Relaxed structures: Fm-3m Pd(100) on Pm-3m SrTiO3(100)

2 cells of Pd(100) on 1 of SrTiO3(100), with [010] along [010]; the film is strained by +0.1% and +0.1% in the plane and −0.1% along its normal. The learned potential PET-MAD placed the film on the substrate, for up to three pairs of terminations. DFT then relaxed up to 6 Å on each side of the interface, with the rest of the substrate held and the rest of the film rigid, and the same atoms of each slab alone.

The slab of Pm-3m SrTiO3(100) alone (15 O, 5 Sr and 5 Ti atoms), relaxed in r2SCAN+rVV10:
25
Lattice="3.902 0 0 0 3.902 0 0 0 30.72" pbc="T T F"
O 1.948 1.948 6.599
Sr 0.004 0.002 6.808
O 3.901 1.949 8.546
Ti 1.952 1.952 8.5
O 1.95 3.9 8.545
O 1.95 1.949 10.511
Sr 0.002 0.001 10.553
O 1.951 0 12.446
O 0 1.951 12.446
Ti 1.951 1.951 12.446
Sr 0 0 14.397
O 1.951 1.951 14.397
O 1.951 0 16.348
O 0 1.951 16.348
Ti 1.951 1.951 16.348
Sr 0 0 18.299
O 1.951 1.951 18.299
O 1.932 0.008 20.238
Ti 1.982 1.935 20.227
O 3.885 1.959 20.238
O 1.956 1.965 22.196
Sr 3.894 3.883 22.304
Ti 1.903 1.899 24.037
O 1.983 0.043 24.114
O 0.038 1.986 24.116

The strained slab of Fm-3m Pd(100) alone (12 Pd atoms), relaxed in r2SCAN+rVV10:
12
Lattice="3.902 0 0 0 3.902 0 0 0 23.04" pbc="T T F"
Pd 3.898 1.942 6.705
Pd 1.946 3.893 6.703
Pd 1.946 1.943 8.634
Pd 3.896 3.894 8.633
Pd 3.896 1.945 10.561
Pd 1.944 3.896 10.562
Pd 1.944 1.95 12.485
Pd 3.895 3.901 12.485
Pd 3.894 1.949 14.412
Pd 1.944 3.9 14.412
Pd 1.943 1.948 16.327
Pd 3.894 3.899 16.327

The interface (15 O, 12 Pd, 5 Sr and 5 Ti atoms), relaxed in r2SCAN+rVV10:
37
Lattice="3.902 0 0 0 3.902 0 0 0 43.2" pbc="T T F"
O 1.989 0.035 6.799
O 0.046 1.979 6.805
Ti 1.89 1.905 6.893
Sr 3.867 3.886 8.633
O 1.97 1.957 8.733
O 1.979 0.001 10.684
Ti 1.908 1.948 10.701
O 0.022 1.952 10.684
Sr 0 0 12.623
O 1.951 1.951 12.623
O 1.951 0 14.574
O 0 1.951 14.574
Ti 1.951 1.951 14.574
Sr 0 0 16.525
O 1.951 1.951 16.525
O 1.951 0 18.476
O 0 1.951 18.476
Ti 1.951 1.951 18.476
Sr 0 0.001 20.387
O 1.951 1.95 20.42
O 0 1.95 22.355
Ti 1.95 1.955 22.395
O 1.951 3.9 22.355
Sr 3.901 0.003 24.112
O 1.951 1.948 24.33
Pd 1.95 1.939 26.504
Pd 3.901 3.888 26.914
Pd 3.9 1.937 28.698
Pd 1.949 3.888 28.698
Pd 1.949 1.937 30.648
Pd 3.9 3.888 30.619
Pd 3.899 1.936 32.569
Pd 1.948 3.887 32.569
Pd 1.948 1.936 34.497
Pd 3.899 3.887 34.497
Pd 3.899 1.935 36.412
Pd 1.948 3.886 36.412

The slab of Pm-3m SrTiO3(100) alone (15 O, 5 Sr and 5 Ti atoms), relaxed in r2SCAN+rVV10:
25
Lattice="3.902 0 0 0 3.902 0 0 0 30.72" pbc="T T F"
O 1.989 0.035 6.599
O 0.046 1.979 6.605
Ti 1.89 1.905 6.693
Sr 3.867 3.886 8.433
O 1.97 1.957 8.533
O 1.979 0.001 10.484
Ti 1.908 1.948 10.501
O 0.022 1.952 10.484
Sr 0 0 12.423
O 1.951 1.951 12.423
O 1.951 0 14.374
O 0 1.951 14.374
Ti 1.951 1.951 14.374
Sr 0 0 16.325
O 1.951 1.951 16.325
O 1.951 0 18.276
O 0 1.951 18.276
Ti 1.951 1.951 18.276
Sr 3.9 0.001 20.174
O 1.952 1.951 20.219
O 1.951 0 22.178
O 0.001 1.951 22.178
Ti 1.946 1.951 22.222
Sr 3.896 0 23.917
O 1.954 1.951 24.129
